Relaxed crystal structures

UNBr (P4/nmm), relaxed in r2SCAN:
{"group": "P4/nmm", "origin": 2, "cell": {"a": 3.856, "c": 8.852}, "sites": [["U", "2c", 0.25, 0.25, 0.1325], ["N", "2a", 0.75, 0.25, 0], ["Br", "2c", 0.25, 0.25, 0.6693]]}

UOBr (P4/nmm), relaxed in r2SCAN+rVV10:
{"group": "P4/nmm", "origin": 2, "cell": {"a": 4.045, "c": 7.351}, "sites": [["U", "2c", 0.25, 0.25, 0.1684], ["O", "2a", 0.75, 0.25, 0], ["Br", "2c", 0.25, 0.25, 0.638]]}

UNBr (P63/mmc), relaxed in r2SCAN+rVV10:
{"group": "P6_3/mmc", "cell": {"a": 3.775, "c": 9.808}, "sites": [["U", "2c", "1/3", "2/3", 0.25], ["N", "2d", "1/3", "2/3", 0.75], ["Br", "2a", 0, 0, 0]]}

ThNBr (P63/mmc), no spin, relaxed in r2SCAN+rVV10:
{"group": "P6_3/mmc", "cell": {"a": 3.933, "c": 9.919}, "sites": [["Th", "2c", "1/3", "2/3", 0.25], ["N", "2d", "1/3", "2/3", 0.75], ["Br", "2a", 0, 0, 0]]}

ThNBr (P4/nmm), no spin, relaxed in r2SCAN+rVV10:
{"group": "P4/nmm", "origin": 2, "cell": {"a": 4.093, "c": 7.585}, "sites": [["Th", "2c", 0.25, 0.25, 0.1513], ["N", "2a", 0.75, 0.25, 0], ["Br", "2c", 0.25, 0.25, 0.6334]]}

UNBr (Pmmn), relaxed in r2SCAN+rVV10:
{"group": "Pmmn", "origin": 1, "cell": {"a": 4.093, "b": 3.941, "c": 9.187}, "sites": [["U", "2b", 0, 0.5, 0.1185], ["N", "2a", 0, 0, 0.9882], ["Br", "2a", 0, 0, 0.3551]]}

UNBr (I4/mmm), relaxed in r2SCAN+rVV10:
{"group": "I4/mmm", "cell": {"a": 3.83, "c": 19.284}, "sites": [["U", "4e", 0, 0, 0.3111], ["N", "4d", 0, 0.5, 0.25], ["Br", "4e", 0, 0, 0.0982]]}

UNBr (Cmme), relaxed in r2SCAN+rVV10:
{"group": "Cmme", "cell": {"a": 5.417, "b": 5.498, "c": 8.399}, "sites": [["U", "4g", 0, 0.25, 0.1389], ["N", "4a", 0.25, 0, 0], ["Br", "4g", 0, 0.25, 0.6561]]}

FeUN2Br2 (Cmcm), relaxed in r2SCAN+rVV10:
{"group": "Cmcm", "cell": {"a": 5.45, "b": 15.644, "c": 5.442}, "sites": [["U", "4c", 0, 0.321, 0.25], ["Fe", "4c", 0, 0.7518, 0.25], ["N", "8d", 0.25, 0.25, 0], ["Br", "4c", 0, 0.9181, 0.25], ["Br", "4c", 0, 0.5796, 0.25]]}

PtUN2Br2 (Pmma), relaxed in r2SCAN+rVV10:
{"group": "Pmma", "cell": {"a": 5.64, "b": 5.317, "c": 7.819}, "sites": [["U", "2e", 0.25, 0, 0.1482], ["Pt", "2f", 0.25, 0.5, 0.9693], ["N", "4g", 0, 0.231, 0], ["Br", "2e", 0.25, 0, 0.6558], ["Br", "2f", 0.25, 0.5, 0.3588]]}

UNBr (P4/nmm), relaxed in HSE06+D3:
{"group": "P4/nmm", "origin": 2, "cell": {"a": 3.961, "c": 7.156}, "sites": [["U", "2c", 0.25, 0.25, 0.1554], ["N", "2a", 0.75, 0.25, 0], ["Br", "2c", 0.25, 0.25, 0.6311]]}
